Relaxed point defects in NbFeSi2 (Pbam)

Each is one defect in a periodic cell, named by the atoms that it adds and removes. Nearby atoms may have rearranged, and its site needn't be the most stable one. Unless it was free, the lattice is the bulk crystal's, which may come from another functional.

Cu in place of one Nb atom (CuFe24Nb23Si48), relaxed in r2SCAN:
96
Lattice="8.6517 0 7.536 0 -9.656 -7.536 17.3034 -19.3121 -15.072" pbc="T T T"
Si 16.938 -25.311 -18.836
Fe 20.858 -26.595 -16.952
Nb 23.126 -28.496 -16.906
Nb 18.793 -24.614 -16.916
Nb 15.809 -23.672 -16.915
Si 24.942 -27.919 -15.072
Nb 23.108 -25.882 -15.072
Si 20.573 -25.178 -15.072
Si 17.645 -23.003 -15.072
Nb 15.857 -21.04 -15.072
Si 13.321 -20.444 -15.072
Fe 25.166 -26.497 -13.185
Fe 21.627 -24.137 -13.234
Fe 18.068 -21.775 -13.194
Fe 17.306 -19.31 -13.235
Nb 14.474 -18.84 -13.238
Fe 12.206 -16.939 -13.192
Si 20.225 -22.395 -12.465
Si 15.901 -21.056 -12.466
Si 14.376 -16.229 -12.467
Si 10.055 -17.565 -12.428
Si 22.617 -23.137 -11.303
Si 22.005 -20.47 -11.3
Si 18.29 -20.31 -11.304
Si 16.317 -18.307 -11.304
Si 12.602 -18.136 -11.304
Si 8.286 -15.655 -11.308
Si 11.99 -15.49 -11.309
Si 18.706 -17.565 -10.18
Si 20.235 -22.397 -10.142
Si 14.37 -16.238 -10.137
Fe 22.398 -21.681 -9.413
Nb 20.137 -19.777 -9.384
Fe 17.304 -19.309 -9.378
Nb 14.465 -18.839 -9.369
Fe 12.209 -16.933 -9.413
Fe 16.535 -16.856 -9.415
Nb 10.144 -14.941 -9.389
Fe 12.978 -14.482 -9.372
Nb 7.156 -14.012 -9.378
Fe 9.423 -12.115 -9.409
Si 16.239 -18.276 -7.536
Si 21.292 -18.165 -7.536
Nb 18.756 -17.571 -7.536
Nb 14.408 -16.234 -7.536
Si 16.952 -15.628 -7.536
Si 11.894 -15.517 -7.536
Si 14.037 -13.452 -7.536
Si 8.984 -13.357 -7.536
Nb 11.524 -12.738 -7.536
Nb 7.201 -11.394 -7.536
Si 4.66 -10.778 -7.536
Si 9.714 -10.683 -7.536
Fe 16.535 -16.856 -5.657
Nb 18.793 -14.958 -5.692
Fe 12.978 -14.482 -5.7
Nb 15.809 -14.016 -5.693
Fe 9.423 -12.115 -5.663
Fe 13.747 -12.025 -5.659
Nb 11.486 -10.121 -5.688
Fe 8.653 -9.653 -5.694
Nb 5.813 -9.183 -5.703
Fe 3.557 -7.277 -5.659
Si 1.397 -7.901 -5
Si 11.583 -12.741 -4.93
Si 7.251 -11.395 -4.932
Si 5.718 -6.582 -4.935
Si 13.965 -13.481 -3.769
Si 17.67 -13.317 -3.766
Si 13.353 -10.814 -3.772
Si 9.639 -10.654 -3.768
Si 7.665 -8.651 -3.768
Si 3.95 -8.48 -3.768
Si 3.338 -5.834 -3.763
Si 11.574 -12.739 -2.607
Si 15.903 -11.395 -2.604
Si 5.725 -6.573 -2.605
Si 10.048 -7.901 -2.536
Fe 13.744 -12.021 -1.876
Nb 11.49 -10.133 -1.856
Fe 7.862 -7.185 -1.887
Fe 0.764 -2.463 -1.878
Fe 8.654 -9.654 -1.837
Fe 4.324 -4.825 -1.838
Si 12.581 -8.517 0
Cu 10.151 -8.038 0
Si 8.363 -6.011 0
Si 5.388 -3.799 0
Nb 2.877 -3.091 0
Si 1.067 -1.042 0
Nb 7.156 -4.356 1.842
Nb 10.144 -5.285 1.853
Fe 5.092 -2.365 1.876
Nb 2.838 -0.477 1.856
Si 9.018 -3.661 3.766
Si 7.25 -1.744 4.93

Cu in place of one Fe atom (CuFe23Nb24Si48, net moment 2.1 μB), relaxed in r2SCAN:
96
Lattice="8.6517 0 7.536 0 -9.656 -7.536 17.3034 -19.3121 -15.072" pbc="T T T"
Fe 16.562 -26.551 -20.719
Si 16.939 -25.308 -18.833
Fe 20.854 -26.596 -16.953
Nb 23.115 -28.498 -16.923
Nb 18.79 -24.61 -16.92
Nb 15.818 -23.663 -16.919
Si 24.881 -27.902 -15.096
Nb 23.077 -25.875 -15.076
Si 20.566 -25.173 -15.074
Si 17.652 -22.988 -15.07
Nb 15.842 -21.044 -15.083
Si 13.315 -20.458 -15.071
Fe 21.629 -24.14 -13.234
Fe 18.045 -21.729 -13.183
Cu 17.303 -19.312 -13.2
Nb 14.469 -18.852 -13.222
Fe 12.211 -16.94 -13.194
Si 20.221 -22.397 -12.469
Si 15.83 -21.112 -12.461
Si 10.051 -17.567 -12.467
Si 14.385 -16.227 -12.469
Si 22.619 -23.136 -11.306
Si 22 -20.477 -11.308
Si 12.607 -18.147 -11.308
Si 8.281 -15.655 -11.311
Si 11.988 -15.488 -11.306
Si 18.362 -20.404 -11.238
Si 16.245 -18.221 -11.238
Si 20.224 -22.4 -10.142
Si 18.691 -17.581 -10.149
Si 14.383 -16.225 -10.142
Fe 22.394 -21.683 -9.421
Nb 20.157 -19.779 -9.37
Fe 17.303 -19.312 -9.428
Nb 14.449 -18.845 -9.37
Fe 12.213 -16.941 -9.421
Fe 16.53 -16.84 -9.39
Nb 10.137 -14.961 -9.383
Fe 12.978 -14.484 -9.371
Nb 7.165 -14.014 -9.384
Fe 9.425 -12.128 -9.39
Si 16.253 -18.295 -7.554
Si 9.702 -10.673 -7.554
Si 21.291 -18.169 -7.534
Nb 18.756 -17.57 -7.536
Nb 14.434 -16.22 -7.535
Si 16.966 -15.613 -7.529
Si 11.913 -15.526 -7.535
Si 8.989 -13.355 -7.529
Si 14.042 -13.442 -7.535
Nb 11.521 -12.748 -7.535
Nb 7.199 -11.398 -7.536
Si 4.664 -10.799 -7.534
Fe 16.535 -16.86 -5.662
Nb 18.791 -14.947 -5.684
Fe 12.978 -14.484 -5.702
Nb 15.812 -14.019 -5.695
Fe 9.42 -12.109 -5.662
Fe 13.706 -12.038 -5.659
Nb 11.48 -10.123 -5.698
Fe 8.652 -9.656 -5.699
Nb 5.823 -9.189 -5.698
Fe 3.598 -7.274 -5.659
Si 11.568 -12.74 -4.931
Si 7.253 -11.402 -4.931
Si 1.474 -7.856 -4.925
Si 5.735 -6.572 -4.931
Si 13.968 -13.478 -3.776
Si 17.668 -13.316 -3.761
Si 13.331 -10.832 -3.769
Si 9.636 -10.653 -3.763
Si 7.668 -8.659 -3.763
Si 3.972 -8.48 -3.769
Si 3.335 -5.834 -3.776
Si 11.578 -12.74 -2.607
Si 15.915 -11.387 -2.613
Si 10.045 -7.914 -2.606
Si 5.725 -6.572 -2.607
Fe 13.752 -12.028 -1.881
Nb 11.491 -10.126 -1.851
Fe 7.877 -7.191 -1.893
Fe 0.775 -2.465 -1.893
Fe 8.652 -9.656 -1.819
Fe 4.326 -4.828 -1.848
Si 12.64 -8.51 0.001
Nb 10.113 -7.924 -0.011
Si 8.303 -5.98 0.002
Si 5.39 -3.795 -0.002
Nb 2.878 -3.093 -0.005
Si 1.074 -1.066 -0.024
Nb 10.143 -5.293 1.841
Nb 7.164 -4.365 1.852
Fe 5.092 -2.372 1.878
Nb 2.834 -0.46 1.85
Si 9.022 -3.657 3.761
Si 7.258 -1.742 4.93

Cu in place of one Si atom (CuFe24Nb24Si47), relaxed in r2SCAN:
96
Lattice="8.6517 0 7.536 0 -9.656 -7.536 17.3034 -19.3121 -15.072" pbc="T T T"
Si 18.709 -27.209 -20.001
Si 16.956 -25.251 -18.839
Fe 20.853 -26.592 -16.951
Nb 23.133 -28.508 -16.918
Nb 18.8 -24.602 -16.847
Nb 15.803 -23.67 -16.819
Si 24.901 -27.932 -15.071
Nb 23.086 -25.883 -15.076
Si 20.584 -25.172 -15.053
Nb 15.855 -21.049 -15.06
Si 13.323 -20.45 -15.075
Si 17.645 -23.007 -15.012
Fe 25.203 -26.488 -13.193
Fe 21.65 -24.136 -13.23
Fe 18.079 -21.754 -13.17
Fe 17.299 -19.296 -13.224
Nb 14.471 -18.832 -13.226
Fe 12.219 -16.941 -13.191
Si 20.244 -22.394 -12.462
Si 15.9 -21.049 -12.462
Si 10.058 -17.572 -12.464
Si 14.392 -16.219 -12.467
Si 22.686 -23.159 -11.303
Si 22.018 -20.486 -11.303
Si 18.299 -20.288 -11.303
Si 16.312 -18.278 -11.303
Si 12.606 -18.14 -11.303
Si 8.279 -15.655 -11.303
Si 12.003 -15.484 -11.303
Si 20.243 -22.394 -10.144
Si 18.71 -17.553 -10.142
Si 14.392 -16.219 -10.139
Fe 22.417 -21.692 -9.416
Nb 20.155 -19.777 -9.393
Fe 17.299 -19.295 -9.383
Nb 14.471 -18.832 -9.38
Fe 12.219 -16.941 -9.415
Fe 16.552 -16.832 -9.413
Nb 10.152 -14.956 -9.396
Fe 12.998 -14.48 -9.376
Nb 7.15 -14.014 -9.399
Fe 9.427 -12.098 -9.436
Si 11.933 -15.516 -7.553
Si 8.994 -13.351 -7.594
Si 9.718 -10.653 -7.57
Si 16.249 -18.276 -7.535
Si 21.292 -18.17 -7.54
Nb 18.764 -17.564 -7.531
Nb 14.434 -16.227 -7.53
Si 16.962 -15.63 -7.502
Si 14.02 -13.448 -7.505
Nb 11.521 -12.735 -7.54
Nb 7.204 -11.393 -7.546
Si 4.672 -10.794 -7.531
Nb 18.803 -14.956 -5.674
Fe 12.964 -14.491 -5.684
Nb 15.802 -14.014 -5.671
Fe 9.442 -12.09 -5.748
Fe 13.727 -12.023 -5.653
Nb 11.487 -10.125 -5.692
Fe 8.657 -9.66 -5.69
Nb 5.83 -9.196 -5.688
Fe 3.55 -7.28 -5.655
Fe 16.535 -16.862 -5.65
Si 11.542 -12.759 -4.927
Si 7.286 -11.443 -4.936
Si 5.722 -6.582 -4.927
Si 13.947 -13.476 -3.767
Si 17.675 -13.32 -3.767
Si 13.346 -10.816 -3.767
Si 9.647 -10.737 -3.767
Si 7.671 -8.664 -3.767
Si 3.97 -8.481 -3.767
Si 3.264 -5.833 -3.767
Si 11.541 -12.759 -2.607
Si 15.9 -11.393 -2.609
Si 10.058 -7.916 -2.606
Si 5.722 -6.582 -2.607
Fe 13.727 -12.023 -1.881
Fe 7.883 -7.206 -1.884
Fe 4.312 -4.835 -1.85
Nb 11.487 -10.125 -1.842
Fe 8.657 -9.66 -1.844
Fe 0.79 -2.434 -1.786
Si 12.64 -8.514 0.006
Nb 10.112 -7.908 -0.003
Si 8.31 -5.974 -0.032
Si 5.369 -3.792 -0.029
Nb 2.869 -3.08 0.006
Si 1.067 -0.997 0.036
Nb 7.152 -4.357 1.749
Nb 10.148 -5.289 1.777
Fe 5.114 -2.38 1.882
Nb 2.852 -0.465 1.859
Cu 8.915 -3.707 3.769
Si 7.286 -1.787 4.938

Pb in place of one Nb atom (Fe24Nb23PbSi48, net moment 1.8 μB), relaxed in r2SCAN:
96
Lattice="8.6517 0 7.536 0 -9.656 -7.536 17.3034 -19.3121 -15.072" pbc="T T T"
Si 18.738 -27.439 -19.989
Si 16.669 -25.319 -18.731
Nb 23.116 -28.506 -16.921
Fe 20.871 -26.614 -16.935
Nb 18.772 -24.597 -16.885
Nb 15.792 -23.658 -16.864
Si 24.888 -27.92 -15.071
Nb 23.084 -25.886 -15.069
Si 20.57 -25.175 -15.075
Si 17.649 -23.003 -15.056
Nb 15.859 -21.048 -15.07
Si 13.32 -20.456 -15.078
Fe 17.266 -19.326 -13.253
Fe 25.258 -26.449 -13.194
Fe 21.644 -24.143 -13.238
Fe 18.087 -21.769 -13.196
Nb 14.461 -18.832 -13.229
Fe 12.202 -16.934 -13.196
Si 20.234 -22.415 -12.469
Si 15.916 -21.069 -12.47
Si 10.044 -17.561 -12.472
Si 14.37 -16.234 -12.479
Si 22.61 -23.133 -11.309
Si 22.003 -20.505 -11.307
Si 18.299 -20.313 -11.34
Si 16.302 -18.31 -11.32
Si 12.597 -18.149 -11.316
Si 8.289 -15.656 -11.319
Si 11.995 -15.481 -11.316
Si 18.7 -17.518 -10.15
Si 20.233 -22.386 -10.144
Si 14.37 -16.241 -10.133
Fe 22.399 -21.689 -9.416
Nb 20.139 -19.775 -9.389
Fe 17.311 -19.298 -9.396
Nb 14.465 -18.852 -9.389
Fe 12.22 -16.949 -9.442
Fe 16.508 -16.884 -9.376
Nb 10.143 -14.952 -9.417
Fe 12.992 -14.487 -9.394
Nb 7.159 -14.006 -9.421
Si 11.903 -15.518 -7.586
Si 8.997 -13.32 -7.622
Nb 7.204 -11.396 -7.557
Si 4.678 -10.81 -7.551
Si 16.238 -18.297 -7.52
Si 21.287 -18.175 -7.533
Nb 18.751 -17.573 -7.545
Nb 14.417 -16.226 -7.538
Si 16.955 -15.628 -7.524
Si 14.022 -13.447 -7.521
Nb 11.522 -12.742 -7.536
Si 9.705 -10.683 -7.545
Fe 16.539 -16.867 -5.661
Nb 18.794 -14.956 -5.696
Fe 12.934 -14.466 -5.694
Nb 15.825 -14.02 -5.685
Fe 9.401 -12.167 -5.67
Fe 13.784 -12.013 -5.667
Nb 11.483 -10.097 -5.705
Fe 8.655 -9.671 -5.695
Nb 5.807 -9.194 -5.691
Fe 3.549 -7.303 -5.671
Si 11.669 -12.569 -4.92
Si 7.234 -11.382 -4.939
Si 5.747 -6.577 -4.949
Si 13.987 -13.468 -3.778
Si 17.668 -13.318 -3.785
Si 13.368 -10.813 -3.782
Si 9.647 -10.634 -3.775
Si 7.655 -8.665 -3.791
Si 3.968 -8.515 -3.765
Si 3.59 -5.894 -3.668
Si 11.553 -12.774 -2.615
Si 15.895 -11.389 -2.619
Si 10.06 -7.917 -2.615
Si 5.751 -6.593 -2.591
Fe 18.072 -12.084 -1.922
Fe 13.736 -12.033 -1.901
Nb 11.489 -10.129 -1.858
Fe 7.874 -7.216 -1.921
Fe 8.646 -9.645 -1.84
Fe 4.356 -4.829 -1.81
Fe 0.772 -2.418 -1.833
Si 8.302 -5.985 -0.086
Si 12.642 -8.528 -0.024
Nb 10.108 -7.917 -0.012
Si 5.4 -3.788 -0.009
Nb 2.88 -3.09 -0.006
Si 1.071 -1.014 0.016
Nb 7.158 -4.349 1.811
Nb 2.867 -0.503 1.833
Fe 5.109 -2.383 1.872
Pb 10.159 -5.312 2.195
Si 8.829 -3.494 3.872
Si 7.233 -1.735 4.944

Pb in place of one Fe atom (Fe23Nb24PbSi48, net moment 4.1 μB), relaxed in r2SCAN:
96
Lattice="8.6517 0 7.536 0 -9.656 -7.536 17.3034 -19.3121 -15.072" pbc="T T T"
Si 16.983 -25.252 -18.834
Fe 20.865 -26.588 -16.956
Nb 23.103 -28.497 -16.94
Nb 18.802 -24.605 -16.924
Nb 15.831 -23.661 -16.923
Si 24.843 -27.836 -15.155
Nb 23.072 -25.857 -15.084
Si 20.567 -25.179 -15.071
Si 17.659 -23 -15.093
Nb 15.847 -21.051 -15.062
Si 13.315 -20.465 -15.085
Nb 14.418 -18.87 -13.256
Fe 25.189 -26.491 -13.196
Fe 21.632 -24.139 -13.239
Fe 18.072 -21.785 -13.196
Fe 12.217 -16.94 -13.184
Pb 17.306 -19.309 -12.886
Si 20.255 -22.422 -12.482
Si 10.059 -17.571 -12.461
Si 14.358 -16.199 -12.482
Si 15.673 -21.339 -12.407
Si 22.628 -23.137 -11.301
Si 22.036 -20.468 -11.308
Si 12.576 -18.153 -11.309
Si 8.289 -15.684 -11.321
Si 11.984 -15.484 -11.301
Si 18.745 -20.759 -11.202
Si 15.865 -17.859 -11.203
Si 20.261 -22.429 -10.115
Si 18.704 -17.573 -10.147
Si 14.352 -16.192 -10.114
Fe 17.305 -19.311 -9.482
Fe 22.394 -21.678 -9.429
Fe 12.217 -16.943 -9.429
Fe 16.548 -16.82 -9.384
Nb 10.13 -14.96 -9.386
Fe 12.98 -14.483 -9.373
Nb 7.158 -14.016 -9.388
Fe 9.412 -12.146 -9.383
Nb 20.166 -19.758 -9.349
Nb 14.445 -18.863 -9.348
Si 16.259 -18.284 -7.553
Si 11.928 -15.52 -7.555
Si 14.032 -13.445 -7.556
Si 9.702 -10.681 -7.553
Si 21.293 -18.159 -7.535
Nb 18.761 -17.576 -7.536
Nb 14.451 -16.218 -7.526
Si 16.985 -15.619 -7.529
Si 8.975 -13.347 -7.529
Nb 11.51 -12.747 -7.527
Nb 7.2 -11.389 -7.537
Si 4.667 -10.807 -7.535
Fe 16.547 -16.869 -5.666
Nb 18.793 -14.959 -5.678
Fe 12.981 -14.482 -5.71
Nb 15.804 -14.067 -5.727
Fe 9.414 -12.096 -5.666
Fe 13.647 -12.061 -5.68
Nb 2.891 -10.095 -5.719
Nb 11.473 -10.121 -5.703
Fe 8.654 -9.655 -5.704
Nb 5.836 -9.189 -5.702
Si 11.55 -12.73 -4.927
Si 7.248 -11.395 -4.925
Si 1.637 -7.626 -4.869
Si 5.759 -6.58 -4.927
Si 13.942 -13.507 -3.781
Si 17.629 -13.37 -3.761
Si 13.302 -10.846 -3.776
Si 9.629 -10.634 -3.756
Si 7.679 -8.675 -3.756
Si 4.009 -8.464 -3.776
Si 3.368 -5.8 -3.781
Si 11.577 -12.739 -2.608
Si 15.907 -11.393 -2.612
Si 10.049 -7.92 -2.594
Si 5.731 -6.57 -2.609
Fe 13.747 -12.034 -1.884
Nb 11.509 -10.124 -1.867
Fe 7.88 -7.184 -1.915
Fe 0.776 -2.469 -1.916
Fe 8.654 -9.655 -1.782
Fe 4.329 -4.827 -1.849
Si 1.117 -1.13 -0.083
Si 12.645 -8.5 -0.012
Nb 10.113 -7.913 0.011
Si 8.301 -5.965 -0.02
Si 5.393 -3.786 0.001
Nb 2.888 -3.109 -0.011
Nb 10.156 -5.243 1.81
Fe 12.314 -7.248 1.857
Nb 7.168 -4.35 1.858
Fe 5.091 -2.369 1.888
Si 9.02 -3.626 3.751
Si 7.259 -1.733 4.941

Pb in place of one Si atom (Fe24Nb24PbSi47), relaxed in r2SCAN:
96
Lattice="8.6517 0 7.536 0 -9.656 -7.536 17.3034 -19.3121 -15.072" pbc="T T T"
Si 18.705 -27.226 -19.998
Si 16.927 -25.338 -18.839
Fe 20.857 -26.586 -16.961
Nb 23.121 -28.49 -16.93
Nb 18.789 -24.616 -16.912
Nb 15.811 -23.684 -16.904
Nb 23.081 -25.868 -15.072
Si 20.569 -25.171 -15.075
Nb 15.866 -21.053 -15.063
Si 13.354 -20.453 -15.105
Si 24.872 -27.907 -15.042
Si 17.645 -23.021 -15.03
Nb 11.553 -19.761 -13.395
Fe 25.184 -26.511 -13.188
Fe 21.631 -24.143 -13.232
Fe 18.075 -21.764 -13.177
Fe 17.299 -19.31 -13.22
Nb 14.461 -18.841 -13.21
Fe 12.213 -16.943 -13.198
Si 20.232 -22.393 -12.462
Si 15.902 -21.055 -12.463
Si 10.051 -17.53 -12.487
Si 14.377 -16.233 -12.466
Si 22.623 -23.147 -11.303
Si 22.001 -20.485 -11.303
Si 18.301 -20.304 -11.303
Si 16.306 -18.312 -11.303
Si 12.602 -18.146 -11.303
Si 8.286 -15.643 -11.303
Si 11.994 -15.487 -11.303
Si 20.232 -22.393 -10.144
Si 24.527 -21.074 -10.129
Si 18.705 -17.57 -10.144
Si 14.378 -16.233 -10.14
Fe 22.401 -21.697 -9.42
Nb 20.154 -19.778 -9.397
Fe 17.299 -19.31 -9.386
Nb 14.461 -18.841 -9.397
Fe 12.212 -16.943 -9.408
Fe 16.532 -16.855 -9.418
Nb 10.148 -14.95 -9.385
Fe 12.979 -14.487 -9.374
Nb 7.164 -14.013 -9.388
Fe 9.424 -12.108 -9.429
Si 16.22 -18.251 -7.565
Si 21.307 -18.154 -7.568
Nb 18.756 -17.573 -7.553
Si 8.993 -13.366 -7.577
Si 9.719 -10.694 -7.574
Nb 14.429 -16.212 -7.535
Si 16.961 -15.63 -7.537
Si 11.917 -15.515 -7.531
Si 14.04 -13.449 -7.53
Nb 11.529 -12.745 -7.549
Nb 7.215 -11.396 -7.543
Si 4.702 -10.797 -7.502
Fe 8.598 -9.636 -5.794
Fe 16.532 -16.84 -5.659
Nb 18.799 -14.949 -5.685
Fe 12.984 -14.483 -5.697
Nb 15.816 -14.013 -5.682
Fe 9.409 -12.173 -5.728
Fe 13.751 -12.021 -5.662
Nb 5.818 -9.178 -5.676
Fe 3.554 -7.274 -5.645
Si 11.604 -12.761 -4.947
Si 7.223 -11.418 -4.941
Si 5.725 -6.565 -4.929
Si 13.976 -13.475 -3.767
Si 17.675 -13.313 -3.767
Si 13.34 -10.829 -3.767
Pb 9.819 -10.588 -3.767
Si 7.602 -8.567 -3.767
Si 3.952 -8.488 -3.767
Si 3.338 -5.816 -3.767
Si 11.603 -12.761 -2.587
Si 15.902 -11.399 -2.607
Si 10.051 -7.874 -2.583
Si 5.725 -6.565 -2.605
Fe 13.751 -12.021 -1.873
Fe 7.88 -7.184 -1.875
Fe 4.332 -4.827 -1.837
Fe 0.758 -2.517 -1.806
Nb 11.554 -10.105 -1.675
Fe 8.598 -9.635 -1.74
Si 12.656 -8.498 0.034
Nb 10.104 -7.917 0.018
Si 8.309 -5.974 0.003
Si 5.389 -3.792 -0.004
Nb 2.878 -3.089 0.015
Si 1.067 -1.038 0.04
Nb 10.138 -5.304 1.842
Nb 7.159 -4.372 1.834
Fe 5.097 -2.385 1.886
Nb 2.851 -0.466 1.862
Si 8.993 -3.73 3.77

Ge in place of one Nb atom (Fe24GeNb23Si48), relaxed in r2SCAN:
96
Lattice="8.6517 0 7.536 0 -9.656 -7.536 17.3034 -19.3121 -15.072" pbc="T T T"
Si 16.919 -25.294 -18.826
Fe 20.86 -26.593 -16.96
Nb 23.12 -28.491 -16.914
Nb 18.79 -24.613 -16.925
Nb 15.807 -23.669 -16.909
Si 24.906 -27.892 -15.072
Nb 23.117 -25.871 -15.072
Si 20.571 -25.187 -15.072
Si 17.647 -23.005 -15.072
Nb 15.861 -21.026 -15.072
Si 13.324 -20.436 -15.072
Fe 25.127 -26.481 -13.161
Fe 21.622 -24.137 -13.235
Fe 18.066 -21.781 -13.178
Fe 17.311 -19.303 -13.248
Nb 14.469 -18.835 -13.23
Fe 12.208 -16.937 -13.184
Si 20.226 -22.394 -12.466
Si 15.902 -21.051 -12.471
Si 10.053 -17.564 -12.455
Si 14.357 -16.217 -12.458
Si 22.618 -23.137 -11.302
Si 22.003 -20.476 -11.301
Si 18.292 -20.309 -11.314
Si 16.31 -18.306 -11.311
Si 12.601 -18.134 -11.291
Si 8.267 -15.638 -11.318
Si 11.992 -15.483 -11.302
Si 18.705 -17.564 -10.153
Si 20.239 -22.383 -10.143
Si 14.36 -16.232 -10.132
Fe 22.398 -21.678 -9.41
Nb 20.138 -19.77 -9.386
Fe 17.3 -19.306 -9.386
Nb 14.475 -18.848 -9.393
Fe 12.184 -16.942 -9.38
Fe 16.524 -16.854 -9.409
Nb 10.133 -14.905 -9.41
Fe 12.971 -14.478 -9.378
Nb 7.158 -14.01 -9.376
Fe 9.423 -12.095 -9.406
Si 16.239 -18.276 -7.536
Si 21.293 -18.154 -7.536
Nb 18.754 -17.568 -7.536
Nb 14.41 -16.214 -7.536
Si 16.954 -15.625 -7.536
Si 11.889 -15.452 -7.536
Si 8.984 -13.351 -7.536
Si 14.027 -13.446 -7.536
Nb 11.517 -12.712 -7.536
Nb 7.213 -11.392 -7.536
Si 4.683 -10.82 -7.536
Si 9.714 -10.667 -7.536
Fe 16.524 -16.854 -5.663
Nb 18.79 -14.957 -5.683
Fe 12.971 -14.478 -5.694
Nb 15.807 -14.013 -5.699
Fe 9.423 -12.095 -5.666
Fe 13.747 -12.022 -5.662
Nb 11.487 -10.114 -5.686
Fe 8.648 -9.65 -5.686
Nb 5.824 -9.192 -5.679
Si 1.365 -7.865 -4.962
Si 11.588 -12.727 -4.929
Si 7.25 -11.405 -4.927
Si 5.708 -6.576 -4.94
Si 13.967 -13.481 -3.77
Si 17.669 -13.313 -3.76
Si 13.351 -10.82 -3.771
Si 9.64 -10.653 -3.758
Si 7.658 -8.65 -3.761
Si 3.949 -8.478 -3.781
Si 3.34 -5.827 -3.77
Si 11.575 -12.738 -2.606
Si 15.901 -11.405 -2.609
Si 10.017 -7.865 -2.574
Si 5.705 -6.561 -2.614
Fe 13.75 -12.032 -1.883
Fe 7.824 -7.168 -1.911
Fe 0.763 -2.469 -1.894
Nb 11.499 -10.141 -1.84
Fe 8.659 -9.647 -1.824
Fe 4.318 -4.825 -1.837
Si 12.726 -8.551 0
Ge 10.263 -8.313 0
Si 8.391 -6.022 0
Si 5.397 -3.798 0
Nb 2.893 -3.121 0
Si 1.08 -1.182 0
Fe 12.184 -7.286 1.844
Nb 7.158 -4.354 1.84
Nb 2.848 -0.485 1.84
Nb 10.133 -5.249 1.874
Fe 5.099 -2.376 1.883
Si 9.017 -3.657 3.76
Si 7.251 -1.739 4.935

Ge in place of one Fe atom (Fe23GeNb24Si48, net moment 2 μB), relaxed in r2SCAN:
96
Lattice="8.6517 0 7.536 0 -9.656 -7.536 17.3034 -19.3121 -15.072" pbc="T T T"
Fe 16.601 -26.621 -20.705
Si 16.942 -25.308 -18.833
Fe 20.857 -26.595 -16.959
Nb 23.104 -28.503 -16.943
Nb 18.791 -24.61 -16.925
Nb 15.826 -23.664 -16.916
Si 24.847 -27.857 -15.166
Nb 23.076 -25.867 -15.072
Si 20.567 -25.175 -15.076
Si 17.656 -22.975 -15.063
Nb 15.851 -21.024 -15.064
Si 13.314 -20.462 -15.078
Fe 21.632 -24.139 -13.229
Fe 18.012 -21.656 -13.17
Ge 17.306 -19.31 -13.213
Nb 14.477 -18.884 -13.224
Fe 12.218 -16.938 -13.194
Si 20.219 -22.374 -12.47
Si 10.058 -17.559 -12.466
Si 14.393 -16.248 -12.47
Si 15.74 -21.186 -12.421
Si 22.627 -23.129 -11.302
Si 22.003 -20.482 -11.309
Si 12.609 -18.14 -11.309
Si 8.289 -15.651 -11.319
Si 11.985 -15.492 -11.302
Si 18.418 -20.456 -11.177
Si 16.194 -18.165 -11.177
Si 20.227 -22.397 -10.141
Si 18.685 -17.59 -10.136
Si 14.385 -16.224 -10.141
Fe 17.305 -19.311 -9.454
Fe 22.398 -21.685 -9.422
Nb 20.169 -19.773 -9.355
Nb 14.442 -18.848 -9.354
Fe 12.214 -16.936 -9.422
Fe 16.534 -16.826 -9.37
Nb 10.134 -14.958 -9.38
Fe 12.98 -14.483 -9.376
Nb 7.17 -14.012 -9.39
Fe 9.427 -12.139 -9.37
Si 16.266 -18.301 -7.56
Si 9.695 -10.664 -7.56
Si 21.297 -18.167 -7.531
Nb 18.761 -17.566 -7.529
Nb 14.444 -16.216 -7.533
Si 16.978 -15.603 -7.522
Si 11.916 -15.527 -7.54
Si 8.982 -13.363 -7.522
Si 14.044 -13.438 -7.54
Nb 11.516 -12.749 -7.533
Nb 7.2 -11.399 -7.529
Si 4.663 -10.799 -7.531
Fe 16.542 -16.857 -5.664
Nb 18.798 -14.926 -5.678
Fe 12.98 -14.482 -5.709
Nb 15.816 -14.022 -5.7
Fe 9.419 -12.108 -5.664
Fe 13.676 -12.046 -5.667
Nb 11.479 -10.121 -5.703
Fe 8.654 -9.655 -5.696
Nb 5.83 -9.189 -5.703
Fe 3.633 -7.263 -5.667
Si 11.559 -12.741 -4.928
Si 7.251 -11.407 -4.93
Si 1.568 -7.779 -4.885
Si 5.75 -6.569 -4.928
Si 13.96 -13.489 -3.78
Si 17.67 -13.313 -3.761
Si 13.311 -10.835 -3.772
Si 9.634 -10.65 -3.76
Si 7.675 -8.659 -3.76
Si 3.998 -8.475 -3.773
Si 3.349 -5.819 -3.781
Si 11.577 -12.74 -2.604
Si 15.925 -11.375 -2.599
Si 10.051 -7.911 -2.603
Si 5.732 -6.57 -2.604
Fe 13.754 -12.026 -1.887
Nb 11.508 -10.118 -1.871
Fe 7.888 -7.18 -1.907
Fe 0.769 -2.474 -1.907
Fe 8.654 -9.655 -1.818
Fe 4.329 -4.827 -1.849
Si 1.113 -1.108 -0.094
Si 12.646 -8.503 -0.005
Nb 10.11 -7.941 0.007
Si 8.304 -5.991 0.009
Si 5.394 -3.789 -0.004
Nb 2.884 -3.098 0
Nb 10.144 -5.286 1.836
Nb 2.831 -0.426 1.849
Nb 7.162 -4.383 1.858
Fe 5.091 -2.371 1.879
Si 9.02 -3.658 3.753
Si 7.258 -1.742 4.933
